Relaxed structures: P63/mmc Pt2Si3(10-10) on Fm-3m HfN(100)

3 cells of Pt2Si3(10-10) on 13 of HfN(100), with [0001] along [015]; the film is strained by −1.7% and −4.1% in the plane and +3.7% along its normal. The learned potential PET-MAD placed the film on the substrate, for up to three pairs of terminations. DFT then relaxed up to 6 Å on each side of the interface, with the rest of the substrate held and the rest of the film rigid, and the same atoms of each slab alone.

The interface (78 Hf, 78 N, 48 Pt and 72 Si atoms), relaxed in r2SCAN+rVV10:
276
Lattice="-9.5759 -6.3839 0 6.3839 -9.5759 0 0 0 40.32" pbc="T T F"
N -3.185 -12.768 6.836
N 0.007 -12.768 6.836
N -6.377 -9.576 6.836
N -3.185 -9.576 6.836
N 0.007 -9.576 6.836
N 3.199 -9.576 6.836
N -9.569 -6.384 6.836
N -6.377 -6.384 6.836
N -3.185 -6.384 6.836
N 0.007 -6.384 6.836
N 3.199 -6.384 6.836
N -3.185 -3.192 6.836
N 0.007 -3.192 6.836
Hf -1.591 -14.364 7.037
Hf -4.783 -11.172 7.037
Hf -1.591 -11.172 7.037
Hf 1.601 -11.172 7.037
Hf -7.975 -7.98 7.037
Hf -4.783 -7.98 7.037
Hf -1.591 -7.98 7.037
Hf 1.601 -7.98 7.037
Hf 4.793 -7.98 7.037
Hf -4.783 -4.788 7.037
Hf -1.591 -4.788 7.037
Hf 1.601 -4.788 7.037
Hf -1.591 -1.596 7.037
N -1.592 -14.364 9.175
Hf -3.19 -12.769 9.197
Hf 0.002 -12.769 9.197
N -4.784 -11.172 9.175
N -1.592 -11.172 9.175
N 1.6 -11.172 9.175
Hf -6.382 -9.577 9.197
Hf -3.19 -9.577 9.197
Hf 0.002 -9.577 9.197
Hf 3.194 -9.577 9.197
N -7.976 -7.98 9.175
N -4.784 -7.981 9.175
N -1.592 -7.981 9.175
N 1.6 -7.98 9.175
N 4.792 -7.981 9.175
Hf -9.574 -6.385 9.197
Hf -6.382 -6.385 9.197
Hf -3.19 -6.385 9.197
Hf 0.002 -6.385 9.197
Hf 3.194 -6.385 9.197
N -4.784 -4.788 9.175
N -1.592 -4.788 9.175
N 1.6 -4.788 9.175
Hf -3.19 -3.193 9.197
Hf 0.002 -3.193 9.197
N -1.592 -1.597 9.175
Hf -1.596 -14.364 11.448
N -3.192 -12.768 11.448
N 0 -12.768 11.448
Hf -4.788 -11.172 11.448
Hf -1.596 -11.172 11.448
Hf 1.596 -11.172 11.448
N -6.384 -9.576 11.448
N -3.192 -9.576 11.448
N 0 -9.576 11.448
N 3.192 -9.576 11.448
Hf -7.98 -7.98 11.448
Hf -4.788 -7.98 11.448
Hf -1.596 -7.98 11.448
Hf 1.596 -7.98 11.448
Hf 4.788 -7.98 11.448
N -6.384 -6.384 11.448
N -3.192 -6.384 11.448
N 0 -6.384 11.448
N 3.192 -6.384 11.448
Hf -4.788 -4.788 11.448
Hf -1.596 -4.788 11.448
Hf 1.596 -4.788 11.448
N -3.192 -3.192 11.448
N 0 -3.192 11.448
Hf -1.596 -1.596 11.448
N 0 0 11.448
N 1.599 -11.171 13.648
N -1.601 -7.979 13.649
N -1.609 -14.361 13.691
Hf -3.205 -12.774 13.687
Hf -0.014 -12.771 13.717
N -4.795 -11.181 13.691
N -1.615 -11.181 13.665
Hf -6.388 -9.577 13.727
Hf -3.208 -9.579 13.72
Hf -0.007 -9.578 13.721
Hf 3.197 -9.569 13.719
Hf 6.378 -9.569 13.709
N -7.987 -7.975 13.678
N -4.792 -7.981 13.671
N 1.594 -7.977 13.696
N 4.787 -7.979 13.701
Hf -6.387 -6.39 13.735
Hf -3.201 -6.388 13.715
Hf 0.004 -6.388 13.714
Hf 3.194 -6.387 13.713
N -4.792 -4.792 13.653
N -1.598 -4.783 13.655
N 1.594 -4.796 13.684
Hf -3.201 -3.19 13.709
Hf 0.011 -3.184 13.71
N -1.592 -1.602 13.666
Hf -1.642 -11.199 15.935
Hf 1.559 -11.178 15.904
Hf -1.614 -7.989 15.905
Hf -4.813 -4.795 15.92
Hf -1.576 -4.814 15.927
Hf -1.591 -1.579 15.936
Hf -1.629 -14.361 15.978
N -3.205 -12.777 15.988
Hf -4.794 -11.197 15.99
N -3.217 -9.582 16.014
N -0.025 -9.581 16.036
Hf -7.973 -7.987 15.981
Hf -4.808 -7.993 15.958
Hf 1.609 -7.997 15.982
Hf 4.796 -7.958 16.021
N 0.012 -6.39 16.008
Hf 1.619 -4.777 15.969
N -3.197 -3.196 15.961
N -0.001 -3.192 16.027
N -3.19 -15.954 16.071
N -0.035 -12.777 16.055
N -6.377 -9.584 16.105
N 3.197 -9.581 16.056
N -6.394 -6.377 16.052
N -3.21 -6.379 16.067
N 3.182 -6.39 16.098
N 1.561 -11.203 18.021
N -1.65 -7.983 18.037
N -1.626 -4.745 18.035
N -1.675 -11.178 18.148
N -7.905 -7.952 18.131
N 4.77 -7.92 18.145
N -4.837 -4.766 18.104
N 1.569 -4.747 18.122
N -1.556 -1.589 18.101
N -1.619 -14.373 18.184
N -4.724 -11.195 18.181
Hf -0.123 -9.628 18.245
N 1.617 -8.065 18.223
N -4.797 -7.995 18.181
Hf -3.218 -3.262 18.184
Hf -0.048 -12.755 18.325
Hf -3.237 -9.582 18.27
Hf -6.347 -6.391 18.309
Hf 0.007 -6.388 18.282
Hf -0.046 -3.186 18.347
Hf 3.231 -9.724 18.352
Hf -3.169 -6.372 18.383
Hf -6.421 -9.61 18.459
Hf -9.545 -6.362 18.456
Hf 3.209 -6.313 18.514
Hf -3.189 -12.8 18.845
Si 1.495 -8.375 20.078
Si -1.01 -5.528 20.496
Pt 0.935 -10.902 20.609
Si -3.177 -2.366 20.664
Si 0.848 -1.956 20.73
Si 5.489 -8.419 20.826
Pt -0.892 -8.038 20.784
Si -0.947 -12.39 20.936
Pt -3.271 -4.868 20.925
Si 3.181 -4.93 20.88
Si -2.976 -9.223 21.015
Si -5.275 -6.118 20.976
Pt 3.327 -9.559 21.171
Pt 1.235 -6.335 21.198
Pt -1.046 -3.282 21.309
Pt -4.638 -12.694 21.815
Pt -6.876 -9.242 21.943
Pt -8.777 -6.418 22.149
Si -4.829 -3.345 22.149
Si -0.541 -9.914 22.172
Si -2.56 -6.809 22.182
Si 3.001 -7.489 22.325
Si 0.871 -4.257 22.337
Si -1.271 -1.126 22.337
Pt -2.483 -11.19 22.365
Pt -4.548 -8.019 22.418
Pt -6.74 -4.666 22.366
Si -4.764 -10.419 23.119
Si -2.647 -13.6 23.197
Si -6.532 -6.945 23.415
Si 0.385 -6.877 23.448
Si 2.508 -10.064 23.463
Si -1.798 -3.729 23.561
Si -5.151 -12.946 24.287
Pt 0.247 -9.303 24.328
Si -7.261 -9.69 24.369
Pt -1.827 -6.117 24.395
Pt -4.02 -2.858 24.395
Si -9.385 -6.551 24.473
Si -5.977 -4.153 24.545
Si -1.766 -10.584 24.552
Si -3.821 -7.369 24.566
Pt 2.426 -7.818 24.683
Pt 0.339 -4.607 24.689
Pt -1.807 -1.418 24.689
Pt -5.509 -10.923 25.499
Pt -3.433 -14.043 25.569
Si 0.677 -11.266 25.692
Si -1.411 -8.134 25.684
Pt -7.629 -7.684 25.661
Si -3.53 -4.885 25.674
Pt -1.275 -12.585 25.825
Pt -3.437 -9.359 25.837
Si 4.202 -8.928 25.786
Pt -5.515 -6.15 25.77
Si 2.105 -5.746 25.784
Si -0.029 -2.554 25.786
Si 1.381 -8.519 26.79
Si -0.747 -5.327 26.79
Si -2.875 -2.135 26.79
Si -3.406 -11.71 26.942
Si -5.534 -8.518 26.942
Si -7.662 -5.325 26.942
Si -4.056 -14.47 28.004
Si -0.623 -12.139 28.014
Si -6.184 -11.278 28.004
Pt 1.373 -10.874 28.001
Pt 3.526 -9.351 28.01
Si -2.751 -8.947 28.014
Si -8.312 -8.086 28.004
Pt -0.755 -7.682 28.001
Pt 1.398 -6.159 28.01
Si -4.879 -5.755 28.014
Pt -2.883 -4.49 28.001
Pt -0.73 -2.967 28.01
Pt -4.482 -12.452 29.215
Pt -2.316 -10.96 29.249
Si -0.324 -9.686 29.216
Pt -6.61 -9.26 29.215
Pt -4.444 -7.768 29.249
Si 3.1 -7.344 29.213
Si -2.452 -6.494 29.216
Pt -8.738 -6.068 29.215
Pt -6.572 -4.576 29.249
Si 0.972 -4.152 29.213
Si -4.58 -3.302 29.216
Si -1.156 -0.96 29.213
Si 2.461 -10.11 30.307
Si 0.333 -6.918 30.307
Si -1.795 -3.726 30.307
Si -2.335 -13.301 30.428
Si -4.463 -10.109 30.428
Si -6.591 -6.917 30.428
Si -5.113 -12.86 31.49
Si -1.66 -10.549 31.514
Si -7.241 -9.668 31.49
Pt 0.308 -9.245 31.455
Pt 2.494 -7.78 31.459
Si -3.788 -7.357 31.514
Si -9.369 -6.476 31.49
Pt -1.82 -6.053 31.455
Pt 0.366 -4.588 31.459
Si -5.916 -4.165 31.514
Pt -3.948 -2.861 31.455
Pt -1.762 -1.396 31.459
Si 0.736 -11.263 32.623
Si 4.205 -8.945 32.611
Si -1.392 -8.071 32.623
Si 2.077 -5.753 32.611
Si -3.52 -4.879 32.623
Si -0.051 -2.561 32.611
Pt -3.419 -14.039 32.711
Pt -5.548 -10.847 32.711
Pt -7.676 -7.655 32.711
Pt -1.204 -12.553 32.758
Pt -3.332 -9.361 32.758
Pt -5.46 -6.169 32.758
Si -3.387 -11.708 33.508
Si -5.514 -8.516 33.508
Si -7.643 -5.324 33.508

The strained slab of P63/mmc Pt2Si3(10-10) alone (48 Pt and 72 Si atoms), relaxed in r2SCAN+rVV10:
120
Lattice="-9.5759 -6.3839 0 6.3839 -9.5759 0 0 0 26.88" pbc="T T F"
Si 1.437 -8.489 6.849
Si -0.79 -5.354 6.84
Si -2.918 -2.185 6.843
Pt -0.67 -2.977 7.34
Si -8.319 -8.083 7.437
Pt -0.819 -7.72 7.437
Pt 1.293 -10.856 7.528
Si -2.761 -8.995 7.53
Si -0.643 -12.155 7.584
Si -4.09 -14.517 7.7
Si -6.259 -11.291 7.719
Pt 3.523 -9.437 7.768
Pt 1.349 -6.218 7.811
Si -4.817 -5.746 7.782
Pt -2.846 -4.434 7.886
Si -0.413 -9.693 8.738
Si -1.051 -1.063 8.747
Pt -2.352 -10.99 8.833
Pt -6.658 -9.185 8.815
Si -2.439 -6.6 8.793
Pt -8.693 -6.126 8.807
Si 0.943 -4.066 8.754
Si -4.683 -3.243 8.818
Pt -4.493 -12.457 8.881
Pt -4.418 -7.852 8.877
Si 3.144 -7.364 8.862
Pt -6.609 -4.569 8.889
Si 2.408 -10.143 9.885
Si 0.299 -6.953 9.911
Si -1.778 -3.713 9.941
Si -2.372 -13.341 9.963
Si -4.527 -10.151 9.964
Si -6.513 -6.88 9.977
Si -7.258 -9.682 11.047
Pt 0.276 -9.262 11.011
Si -9.369 -6.506 11.04
Pt -1.74 -1.437 11.048
Si -5.149 -12.907 11.104
Si -1.692 -10.554 11.058
Pt 2.46 -7.811 11.14
Si -3.781 -7.354 11.095
Pt -1.79 -6.103 11.082
Pt 0.327 -4.545 11.061
Si -5.919 -4.138 11.106
Pt -3.968 -2.825 11.1
Pt -3.41 -14.066 12.256
Pt -1.269 -12.568 12.297
Si 0.682 -11.25 12.301
Pt -5.553 -10.864 12.254
Pt -3.399 -9.383 12.297
Si 4.207 -8.998 12.29
Si -1.407 -8.13 12.304
Pt -7.645 -7.655 12.261
Pt -5.493 -6.17 12.286
Si 2.028 -5.742 12.285
Si -3.508 -4.884 12.274
Si -0.037 -2.544 12.32
Si 1.395 -8.519 13.348
Si -0.733 -5.327 13.348
Si -2.861 -2.135 13.348
Si -3.392 -11.709 13.5
Si -5.52 -8.517 13.5
Si -7.648 -5.325 13.5
Si -4.041 -14.47 14.562
Si -0.609 -12.138 14.572
Si -6.169 -11.278 14.562
Pt 1.387 -10.874 14.559
Pt 3.541 -9.35 14.568
Si -2.737 -8.946 14.572
Si -8.297 -8.086 14.562
Pt -0.741 -7.682 14.559
Pt 1.413 -6.158 14.568
Si -4.865 -5.754 14.572
Pt -2.869 -4.49 14.559
Pt -0.715 -2.966 14.568
Pt -4.468 -12.452 15.774
Pt -2.302 -10.96 15.807
Si -0.31 -9.686 15.774
Pt -6.596 -9.26 15.774
Pt -4.43 -7.768 15.807
Si 3.114 -7.343 15.771
Si -2.437 -6.494 15.774
Pt -8.724 -6.068 15.774
Pt -6.558 -4.576 15.807
Si 0.986 -4.152 15.771
Si -4.566 -3.302 15.774
Si -1.142 -0.959 15.771
Si 2.475 -10.11 16.865
Si 0.347 -6.918 16.865
Si -1.781 -3.726 16.865
Si -2.321 -13.301 16.986
Si -4.449 -10.109 16.986
Si -6.577 -6.917 16.986
Si -5.099 -12.86 18.048
Si -7.227 -9.668 18.048
Pt 0.323 -9.245 18.013
Pt 2.508 -7.78 18.017
Si -9.355 -6.476 18.048
Pt -1.805 -6.053 18.013
Pt 0.38 -4.588 18.017
Pt -3.933 -2.861 18.013
Pt -1.748 -1.396 18.017
Si -1.646 -10.548 18.072
Si -3.774 -7.356 18.072
Si -5.902 -4.164 18.072
Si 0.75 -11.263 19.181
Si 4.22 -8.945 19.169
Si -1.378 -8.071 19.181
Si 2.092 -5.753 19.169
Si -3.506 -4.879 19.181
Si -0.036 -2.561 19.169
Pt -3.405 -14.038 19.269
Pt -1.19 -12.552 19.315
Pt -5.533 -10.846 19.269
Pt -3.318 -9.36 19.315
Pt -7.661 -7.654 19.269
Pt -5.446 -6.168 19.315
Si -3.372 -11.707 20.066
Si -5.5 -8.515 20.066
Si -7.628 -5.324 20.066
